Relaxed point defects in NaC6Ta6 (I4/mmm)

Each is one defect in a periodic cell, named by the atoms that it adds and removes. Nearby atoms may have rearranged, and its site needn't be the most stable one. Unless it was free, the lattice is the bulk crystal's, which may come from another functional.

One interstitial He atom (C30HeNa5Ta30), relaxed in r2SCAN with the lattice free:
66
Lattice="6.2858 3.1429 0.0004 9.4288 -3.1429 0.0009 23.5706 -7.8568 -16.4381" pbc="T T T"
C 23.607 -7.868 -13.928
C 26.733 -7.871 -13.927
C 29.89 -7.852 -13.927
C 33.017 -7.854 -13.927
C 26.74 -4.718 -13.923
Ta 22.017 -6.276 -13.729
Ta 25.178 -6.303 -13.729
Ta 28.325 -6.281 -13.729
Ta 31.455 -6.29 -13.661
Ta 34.584 -6.299 -13.728
Ta 23.577 -7.849 -11.573
Ta 26.752 -7.841 -11.572
C 18.876 -6.292 -11.637
C 22.024 -6.283 -11.637
C 25.171 -6.297 -11.637
C 28.319 -6.288 -11.637
Ta 20.442 -4.739 -11.573
Ta 23.618 -4.73 -11.573
Ta 26.74 -4.718 -11.581
C 22.026 -3.147 -11.615
Ta 18.884 -6.291 -9.408
Ta 22.024 -6.291 -9.408
Ta 25.17 -6.288 -9.407
C 26.74 -4.718 -9.35
Ta 18.881 -3.145 -9.408
Ta 22.026 -3.147 -9.41
C 14.17 -4.718 -9.349
C 17.311 -4.72 -9.349
C 20.454 -4.717 -9.348
C 23.595 -4.718 -9.348
C 18.884 -6.29 -7.174
C 12.596 -3.148 -7.175
C 15.74 -3.145 -7.175
C 18.881 -3.146 -7.174
C 22.025 -3.147 -7.172
Ta 14.17 -4.72 -7.115
Ta 17.309 -4.72 -7.115
Ta 20.455 -4.716 -7.115
Ta 14.166 -1.574 -7.116
Ta 17.311 -1.575 -7.113
Ta 15.727 -3.167 -4.95
Ta 9.432 -3.134 -4.951
Ta 12.609 -3.126 -4.95
C 14.161 -4.72 -4.886
C 17.308 -4.711 -4.886
Ta 18.903 -3.159 -4.95
C 11.027 -1.582 -4.886
C 14.175 -1.573 -4.886
C 17.311 -1.575 -4.909
Ta 12.596 -0.004 -4.942
Ta 17.31 -1.575 -2.862
Ta 7.873 -1.561 -2.794
Ta 11.034 -1.589 -2.794
Ta 14.181 -1.566 -2.794
Ta 11.011 1.559 -2.794
C 9.462 -3.154 -2.596
C 12.589 -3.156 -2.595
C 6.318 0.006 -2.596
C 9.444 0.004 -2.596
C 12.596 -0.004 -2.6
He 7.88 1.568 -0.055
Na 9.323 -3.069 -0.042
Na 6.233 -0.135 -0.042
Na 9.584 -0.082 -0.042
Na 12.597 -0.005 -0.042
Na 3.246 0.126 -0.042
